Relaxed point defects in Bi7Ta3O18 (P1)

Each is one defect in a periodic cell, named by the atoms that it adds and removes. Nearby atoms may have rearranged, and its site needn't be the most stable one. Unless it was free, the lattice is the bulk crystal's, which may come from another functional.

One interstitial Ni atom (Bi28NiO72Ta12, charge +2), loosely relaxed in r2SCAN:
113
Lattice="-6.6454 -7.6149 0.0366 -6.665 7.6111 0.0318 1.1453 3.7917 -16.2097" pbc="T T T"
Bi -5.487 3.792 -16.156
Bi -9.013 1.87 -15.981
Bi -2.329 1.912 -16.015
Bi -8.983 5.677 -15.974
Bi -2.314 5.67 -15.996
Bi -12.074 3.798 -15.932
O -4.46 -1.656 -15.255
O -7.293 0.001 -15.204
O -4.49 1.579 -15.242
O -4.51 5.977 -15.249
O -7.315 7.569 -15.222
O -4.467 9.218 -15.25
O -7.925 3.8 -15.085
O -1.228 3.814 -15.083
O -9.046 1.582 -13.66
O -2.399 1.596 -13.688
O -9.047 5.995 -13.691
O -2.407 5.995 -13.694
O -10.691 3.785 -13.594
O -4.07 3.789 -13.637
Ta -4.41 1.89 -13.175
Ta -4.42 5.683 -13.183
Bi -7.553 7.597 -13.161
Ta -4.375 -1.92 -13.133
Bi -7.533 -0.006 -13.144
Ta -11.062 1.875 -13.145
O -6.259 -2.296 -12.975
O -4.812 -0.019 -12.964
O -6.299 2.238 -13.021
Bi -7.939 3.782 -12.987
Bi -1.265 3.792 -12.998
O -6.3 5.329 -13.001
O -4.83 7.593 -12.969
O -6.294 9.865 -13.048
O -3.704 -2.142 -11.381
O -3.808 2.117 -11.364
O -3.797 5.47 -11.371
O -10.457 2.112 -11.337
O -9.44 -0.005 -9.761
O -2.781 0 -9.772
O -7.975 2.315 -9.681
O -1.306 2.28 -9.704
Bi -6.296 3.843 -9.681
Bi -6.224 -3.745 -9.639
O -7.958 -2.287 -9.614
O -7.961 5.345 -9.612
Ta -3.2 -1.887 -9.461
Bi -6.632 -0.019 -9.522
Ta -9.818 1.897 -9.517
Ta -3.159 1.907 -9.537
Ta -3.183 5.715 -9.544
Bi -6.707 7.601 -9.538
O -5.206 -1.63 -9.166
O -10.254 3.797 -9.083
O -3.578 3.808 -9.109
O -11.836 1.568 -8.979
O -5.193 1.6 -9.022
O -5.204 5.998 -9.026
O -6.336 3.779 -7.581
O -6.316 -3.861 -7.544
O -9.743 -1.602 -7.463
O -3.096 -1.604 -7.484
O -9.732 1.607 -7.468
O -3.1 1.605 -7.493
O -6.942 7.669 -7.471
O -6.869 0.074 -7.448
Bi -11.904 1.841 -6.702
Bi -5.288 1.881 -6.707
Bi -8.711 3.777 -6.672
Bi -2.047 3.824 -6.727
Bi -5.185 5.684 -6.651
Bi -5.359 -2.045 -6.24
Bi -2.146 -0.026 -6.213
Bi -8.715 0.019 -6.145
O -4.086 3.885 -5.801
O -10.755 3.75 -5.72
O -10.943 -0.049 -5.429
O -4.379 -0.045 -5.43
O -7.788 -2.251 -5.333
O -7.888 2.259 -5.274
O -1.315 2.294 -5.257
O -8.015 5.338 -5.222
O -5.584 -2.241 -3.877
O -7.06 7.611 -3.941
O -7.25 0.002 -3.776
O -5.624 2.205 -3.63
Ta -0.831 1.918 -3.455
O -5.615 5.318 -3.509
O -5.587 -5.352 -3.44
Ta -7.497 5.679 -3.414
Bi -4.003 -3.816 -3.278
Ta -7.602 -1.933 -3.33
Bi -4.67 0.015 -3.275
Ta -7.6 1.912 -3.335
Bi -4.071 3.75 -3.319
Bi -11.116 -0.002 -3.225
O -9.471 -1.589 -3.115
O -9.516 1.587 -3.082
O -2.791 1.339 -2.972
O -7.834 -3.832 -2.875
O -2.788 -1.362 -2.948
O -7.87 3.829 -2.864
Ni -1.926 -0.006 -1.988
O -7.027 -1.599 -1.483
O -7.438 -6.244 -1.367
O -7.202 1.597 -1.387
O -7.424 6.249 -1.388
O -4.398 -3.739 -1.069
O -4.41 3.794 -1.081
O -11.209 -0.021 -0.624
O -4.556 0.01 -0.596
Bi -6.568 -3.775 -0.352
Bi -6.604 3.727 -0.378

One interstitial Ni atom (Bi28NiO72Ta12, charge +4), loosely relaxed in r2SCAN:
113
Lattice="-6.6454 -7.6149 0.0366 -6.665 7.6111 0.0318 1.1453 3.7917 -16.2097" pbc="T T T"
Bi -5.605 3.794 -16.155
Bi -8.92 1.861 -16.142
Bi -8.927 5.716 -16.113
Bi -2.086 1.846 -15.986
Bi -2.082 5.73 -15.985
Bi -12.078 3.79 -15.934
O -4.457 -1.657 -15.309
O -4.43 1.62 -15.27
O -4.452 5.959 -15.271
O -4.47 9.238 -15.317
O -7.209 -0.063 -15.24
O -7.559 3.801 -15.19
O -7.224 7.624 -15.237
O -1.1 3.804 -15.027
O -8.97 1.598 -13.762
O -8.976 5.983 -13.762
O -10.644 3.792 -13.7
O -3.982 3.792 -13.66
O -2.315 1.581 -13.624
O -2.325 6.006 -13.637
Ta -4.326 -1.912 -13.22
Bi -7.477 0.038 -13.156
Ta -10.986 1.879 -13.204
Ta -4.312 1.894 -13.21
Ta -4.321 5.688 -13.215
Bi -7.814 3.783 -13.064
Bi -7.48 7.55 -13.149
O -6.185 -2.293 -12.992
O -4.728 -0.016 -13.035
O -6.217 2.238 -13.032
Bi -1.182 3.789 -12.95
O -6.221 5.338 -13.015
O -4.741 7.6 -13.038
O -6.206 9.868 -13.02
O -3.684 -2.135 -11.412
O -10.358 2.116 -11.388
O -3.791 2.12 -11.356
O -3.793 5.469 -11.363
O -2.75 -0.006 -9.759
Bi -6.272 -3.809 -9.723
O -7.922 -2.281 -9.686
O -9.388 -0.009 -9.735
O -7.919 2.267 -9.705
O -1.278 2.258 -9.74
Bi -6.273 3.81 -9.719
O -7.923 5.339 -9.673
Ta -3.136 -1.912 -9.572
Bi -6.662 -0.006 -9.563
Ta -9.791 1.9 -9.558
Ta -3.149 1.903 -9.555
Ta -3.157 5.706 -9.564
Bi -6.683 7.609 -9.552
O -5.162 -1.638 -9.07
O -10.174 3.796 -9.087
O -3.515 3.802 -9.085
O -11.803 1.58 -9.019
O -5.17 1.6 -9.024
O -5.169 6.008 -9.023
O -6.33 -3.845 -7.633
O -6.344 3.789 -7.626
O -9.708 -1.634 -7.458
O -3.08 -1.612 -7.494
O -6.9 0.003 -7.495
O -9.702 1.629 -7.473
O -3.081 1.608 -7.476
O -6.954 7.641 -7.482
Bi -5.223 -1.947 -6.735
Bi -11.894 1.893 -6.72
Bi -5.267 1.926 -6.746
Bi -8.718 3.73 -6.659
Bi -2.072 3.872 -6.685
Bi -5.233 5.702 -6.71
Bi -8.763 -0.004 -6.165
Bi -2.16 -0.002 -6.225
O -4.12 -3.813 -5.823
O -4.133 3.836 -5.821
O -4.441 -0.041 -5.522
O -10.994 -0.034 -5.443
O -1.143 2.274 -5.261
O -7.988 2.255 -5.166
O -7.8 5.338 -5.238
O -8.008 -2.259 -5.148
O -7.372 -0.009 -3.646
O -0.708 -0.006 -3.451
Bi -4.824 -0.011 -3.382
Ta -0.946 2.059 -3.407
O -5.79 2.234 -3.362
Ta -7.603 5.54 -3.381
Bi -4.142 -3.761 -3.271
O -5.797 -2.262 -3.34
Ta -7.753 1.893 -3.251
Bi -4.149 3.752 -3.275
O -5.724 -5.321 -3.19
Ta -7.754 -1.906 -3.239
O -2.902 -1.379 -3.19
Bi -11.187 -0.007 -3.168
O -2.907 1.351 -3.197
O -5.737 5.301 -3.216
O -9.666 1.573 -2.985
O -9.668 -1.594 -2.939
O -8.112 -3.825 -2.786
O -8.119 3.806 -2.799
Ni -2.152 -0.011 -2.141
O -1.2 1.377 -1.297
O -7.851 6.222 -1.267
O -7.512 -1.609 -1.222
O -7.509 1.6 -1.238
O -3.696 -0.012 -1.089
O -4.219 -3.769 -1.021
O -4.242 3.78 -1.03
O -11.182 -0.007 -0.686
Bi -6.491 -3.696 -0.325
Bi -6.506 3.691 -0.329

One interstitial Ni atom (Bi28NiO72Ta12), loosely relaxed in r2SCAN:
113
Lattice="-6.6454 -7.6149 0.0366 -6.665 7.6111 0.0318 1.1453 3.7917 -16.2097" pbc="T T T"
Bi -5.519 3.8 -16.174
Bi 1.122 3.799 -16.198
Bi -2.4 1.871 -15.971
Bi -2.392 5.684 -16.007
Bi -9.072 1.878 -15.95
Bi -9.05 5.666 -15.939
O -4.522 -1.665 -15.228
O -7.332 -0.006 -15.189
O -4.52 1.59 -15.23
O -4.537 5.958 -15.231
O -7.369 7.638 -15.203
O -4.503 9.181 -15.199
O -7.942 3.798 -15.052
O -1.268 3.805 -15.129
O -2.454 1.574 -13.697
O -9.105 5.964 -13.667
O -2.447 6.046 -13.74
O -9.069 1.593 -13.639
O -10.762 3.771 -13.574
O -4.084 3.784 -13.615
Ta -4.458 1.875 -13.182
Ta -4.442 -1.951 -13.13
Bi -7.541 -0.003 -13.123
Ta -11.072 1.866 -13.121
Ta -4.444 5.685 -13.146
Bi -7.617 7.571 -13.117
O -4.868 -0.028 -12.958
O -6.344 2.236 -13.023
Bi -7.977 3.784 -12.959
Bi -1.432 3.898 -13
O -6.326 9.864 -12.999
O -6.333 -2.276 -12.938
O -6.316 5.303 -12.935
O -4.881 7.586 -12.932
O -3.763 -2.159 -11.376
O -3.873 2.097 -11.359
O -3.7 5.462 -11.411
O -10.431 2.101 -11.325
Ni -0.454 2.102 -11.345
O -9.435 -0.005 -9.767
O -2.77 -0.009 -9.832
O -7.97 2.302 -9.652
O -1.331 2.284 -9.733
O -7.957 5.306 -9.668
Bi -6.132 -3.628 -9.608
O -7.921 -2.256 -9.647
Bi -6.241 3.868 -9.644
Ta -3.171 -1.88 -9.457
Bi -6.685 -0.013 -9.516
Ta -9.811 1.885 -9.479
Ta -3.202 1.871 -9.536
Ta -3.184 5.714 -9.471
Bi -6.635 7.543 -9.501
O -5.184 5.95 -9.179
O -5.173 -1.558 -9.142
O -10.263 3.804 -9.078
O -3.559 3.791 -9.127
O -5.188 1.567 -9
O -11.809 1.531 -8.94
O -6.341 3.742 -7.552
O -6.35 -3.878 -7.507
O -9.674 -1.591 -7.487
O -3.001 -1.583 -7.522
O -3.068 1.576 -7.519
O -6.907 0.08 -7.436
O -9.709 1.594 -7.448
O -6.891 7.698 -7.404
Bi -11.966 1.806 -6.666
Bi -5.319 1.823 -6.682
Bi -8.659 3.779 -6.667
Bi -2.005 3.78 -6.707
Bi -8.774 -0.035 -6.171
Bi -2.112 -0.023 -6.2
Bi -5.403 5.551 -6.169
Bi -5.392 -2.062 -6.148
O -10.69 3.804 -5.658
O -4.064 3.774 -5.706
O -7.749 -2.249 -5.355
O -11.032 -0.08 -5.41
O -4.379 -0.057 -5.441
O -7.746 5.369 -5.359
O -7.742 2.276 -5.308
O -1.149 2.267 -5.323
O -5.578 -2.29 -3.868
O -5.581 5.331 -3.87
O -7.16 -0.008 -3.796
O -7.172 7.607 -3.797
O -5.572 -5.416 -3.561
O -5.571 2.192 -3.554
Ta -7.54 1.877 -3.366
Ta -0.891 1.88 -3.39
Bi -4.023 -3.879 -3.312
Ta -7.576 -1.908 -3.324
Bi -4.035 3.739 -3.322
Ta -7.582 5.705 -3.326
O -9.435 -1.526 -3.178
O -2.777 -1.53 -3.216
Bi -11.121 0.028 -3.217
Bi -4.464 0.032 -3.239
O -9.475 1.527 -3.218
O -2.822 1.527 -3.193
O -7.834 -3.812 -2.88
O -7.842 3.799 -2.89
O -7.049 -1.579 -1.483
O -7.061 6.029 -1.48
O -7.25 -6.057 -1.386
O -7.271 1.566 -1.395
O -4.445 -3.802 -1.036
O -4.466 3.836 -1.049
O -11.223 -0.003 -0.582
O -4.578 0.019 -0.621
Bi -6.619 -3.845 -0.391
Bi -6.647 3.765 -0.387

One interstitial Ni atom (Bi28NiO72Ta12, charge +1, atomic moments summing to 1 μB), loosely relaxed in r2SCAN:
113
Lattice="-6.6454 -7.6149 0.0366 -6.665 7.6111 0.0318 1.1453 3.7917 -16.2097" pbc="T T T"
Bi -5.503 3.792 -16.158
Bi -9.009 1.866 -15.978
Bi -2.33 1.917 -16.034
Bi -12.093 3.796 -15.988
Bi -8.982 5.678 -15.98
Bi -2.314 5.668 -16.014
O -4.444 -1.642 -15.245
O -7.29 -0.015 -15.203
O -4.478 1.583 -15.234
O -4.497 5.974 -15.239
O -7.308 7.588 -15.222
O -4.453 9.202 -15.239
O -7.927 3.795 -15.08
O -1.233 3.808 -15.077
O -9.035 1.581 -13.653
O -2.386 1.597 -13.68
O -9.033 5.992 -13.689
O -2.393 5.989 -13.684
O -10.68 3.783 -13.588
O -4.048 3.788 -13.618
Ta -4.405 1.885 -13.187
Ta -4.412 5.686 -13.188
Bi -7.549 7.601 -13.158
Ta -4.37 -1.924 -13.137
Bi -7.528 -0.015 -13.144
Ta -11.057 1.878 -13.143
O -6.253 -2.3 -12.973
O -4.807 -0.021 -12.958
O -6.29 2.243 -13.021
Bi -7.937 3.783 -12.984
Bi -1.274 3.791 -12.989
O -6.289 5.321 -13.004
O -4.825 7.594 -12.963
O -6.288 9.867 -13.04
O -3.696 -2.14 -11.385
O -3.8 2.108 -11.365
O -3.792 5.48 -11.367
O -10.454 2.106 -11.331
O -9.444 -0.004 -9.753
O -2.773 0 -9.779
O -7.977 2.315 -9.673
O -1.307 2.283 -9.695
Bi -6.293 3.845 -9.68
Bi -6.222 -3.741 -9.636
O -7.96 -2.284 -9.606
O -7.961 5.339 -9.619
Ta -3.198 -1.884 -9.458
Bi -6.643 -0.019 -9.512
Ta -9.821 1.899 -9.506
Ta -3.162 1.905 -9.54
Ta -3.19 5.714 -9.535
Bi -6.704 7.606 -9.534
O -5.205 -1.624 -9.179
O -10.262 3.801 -9.09
O -3.586 3.805 -9.119
O -11.843 1.575 -8.976
O -5.192 1.591 -9.022
O -5.213 5.994 -9.029
O -6.331 3.776 -7.583
O -6.315 -3.853 -7.545
O -9.76 -1.6 -7.459
O -3.083 -1.595 -7.493
O -9.743 1.604 -7.466
O -3.101 1.6 -7.494
O -6.931 7.664 -7.464
O -6.884 0.066 -7.442
Bi -11.904 1.853 -6.678
Bi -5.273 1.881 -6.702
Bi -8.697 3.795 -6.656
Bi -2.027 3.806 -6.718
Bi -5.187 5.674 -6.633
Bi -5.378 -2.038 -6.214
Bi -2.129 -0.032 -6.194
Bi -8.722 0.022 -6.133
O -4.088 3.858 -5.82
O -10.755 3.761 -5.733
O -10.967 -0.043 -5.432
O -4.37 -0.045 -5.438
O -7.792 -2.245 -5.343
O -7.905 2.254 -5.277
O -1.286 2.292 -5.272
O -7.996 5.348 -5.236
O -5.595 -2.251 -3.887
O -7.124 7.612 -3.905
O -7.237 0.003 -3.805
O -5.639 2.216 -3.634
O -5.643 5.325 -3.561
O -5.606 -5.362 -3.481
Ta -0.868 1.915 -3.421
Ta -7.536 5.689 -3.372
Bi -4.007 -3.818 -3.289
Ta -7.606 -1.917 -3.327
Bi -4.621 0.022 -3.27
Ta -7.605 1.902 -3.332
Bi -4.084 3.752 -3.336
Bi -11.14 0.001 -3.227
O -9.47 -1.554 -3.131
O -9.518 1.555 -3.086
O -2.835 -1.46 -2.996
O -2.84 1.444 -3.036
O -7.846 -3.811 -2.871
O -7.89 3.809 -2.858
Ni -1.977 0 -1.913
O -7.032 -1.575 -1.49
O -7.212 1.574 -1.391
O -7.317 6.141 -1.366
O -7.345 -6.138 -1.343
O -4.397 -3.755 -1.071
O -4.405 3.795 -1.084
O -11.195 -0.022 -0.626
O -4.568 0.012 -0.598
Bi -6.574 -3.81 -0.366
Bi -6.607 3.757 -0.393

One interstitial Ni atom (Bi28NiO72Ta12, charge +3, atomic moments summing to 1 μB), loosely relaxed in r2SCAN:
113
Lattice="-6.6454 -7.6149 0.0366 -6.665 7.6111 0.0318 1.1453 3.7917 -16.2097" pbc="T T T"
Bi -5.555 3.794 -16.154
Bi -8.902 1.869 -16.144
Bi -8.904 5.713 -16.116
Bi -2.178 1.881 -16.011
Bi -12.088 3.79 -15.953
Bi -2.172 5.697 -16.005
O -4.455 -1.651 -15.294
O -4.435 1.595 -15.261
O -4.451 5.982 -15.264
O -4.465 9.231 -15.303
O -7.216 -0.01 -15.242
O -7.596 3.805 -15.189
O -7.227 7.575 -15.241
O -1.114 3.803 -15.054
O -8.971 1.602 -13.751
O -8.979 5.983 -13.755
O -10.63 3.792 -13.667
O -3.992 3.792 -13.663
O -2.331 5.999 -13.66
O -2.323 1.588 -13.65
Ta -4.327 -1.911 -13.228
Bi -7.485 0.033 -13.169
Ta -10.985 1.879 -13.209
Ta -4.324 1.891 -13.207
Ta -4.331 5.691 -13.208
Bi -7.491 7.556 -13.169
Bi -7.837 3.785 -13.074
O -6.188 -2.296 -13.002
O -4.732 -0.015 -13.009
O -6.22 2.242 -13.025
Bi -1.186 3.788 -12.975
O -6.223 5.338 -13.008
O -4.743 7.599 -13.015
O -6.208 9.872 -13.031
O -3.685 -2.126 -11.41
O -10.358 2.104 -11.382
O -3.773 2.12 -11.361
O -3.775 5.469 -11.366
O -2.734 -0.006 -9.767
Bi -6.249 -3.809 -9.726
O -7.908 -2.286 -9.679
O -9.372 -0.012 -9.749
O -7.907 2.266 -9.697
O -1.261 2.26 -9.746
Bi -6.258 3.813 -9.724
O -7.913 5.335 -9.675
Ta -3.127 -1.913 -9.576
Bi -6.649 -0.005 -9.566
Ta -9.78 1.896 -9.556
Ta -3.131 1.904 -9.558
Ta -3.141 5.705 -9.561
Bi -6.669 7.606 -9.554
O -5.152 -1.638 -9.071
O -10.171 3.794 -9.105
O -3.508 3.8 -9.103
O -11.796 1.577 -9.021
O -5.155 1.596 -9.032
O -5.161 6.002 -9.033
O -6.307 -3.854 -7.636
O -6.318 3.791 -7.629
O -9.707 -1.621 -7.469
O -3.067 -1.616 -7.504
O -6.883 0.016 -7.499
O -9.703 1.615 -7.481
O -3.065 1.609 -7.488
O -6.938 7.645 -7.488
Bi -5.236 1.918 -6.751
Bi -5.193 -1.946 -6.73
Bi -11.865 1.887 -6.719
Bi -2.046 3.863 -6.672
Bi -5.196 5.699 -6.71
Bi -8.696 3.738 -6.646
Bi -2.132 -0.005 -6.212
Bi -8.739 -0.001 -6.146
O -10.774 3.798 -5.818
O -4.119 3.839 -5.846
O -4.406 -0.044 -5.533
O -10.955 -0.036 -5.439
O -1.21 2.28 -5.259
O -8.019 -2.245 -5.153
O -8.005 2.243 -5.166
O -7.878 5.332 -5.232
O -7.392 -0.007 -3.64
O -0.626 -0.005 -3.643
O -5.797 -2.261 -3.361
Bi -4.808 -0.012 -3.365
Ta -0.95 1.997 -3.404
O -5.795 2.238 -3.363
Ta -7.607 5.603 -3.376
Bi -4.133 -3.766 -3.257
Bi -4.141 3.756 -3.262
O -5.73 -5.317 -3.212
Ta -7.748 -1.922 -3.229
Bi -11.192 -0.007 -3.166
Ta -7.749 1.909 -3.237
O -5.744 5.297 -3.242
O -2.925 -1.382 -3.112
O -2.928 1.355 -3.127
O -9.668 1.586 -2.956
O -9.666 -1.606 -2.916
O -8.096 -3.84 -2.806
O -8.105 3.824 -2.813
Ni -2.194 -0.009 -2.042
O -1.133 1.369 -1.307
O -7.779 6.235 -1.278
O -7.488 -1.613 -1.222
O -7.498 1.603 -1.23
O -4.244 -3.773 -1.029
O -4.261 3.788 -1.036
O -4.075 -0.009 -0.909
O -11.185 -0.005 -0.689
Bi -6.519 -3.727 -0.333
Bi -6.534 3.719 -0.337
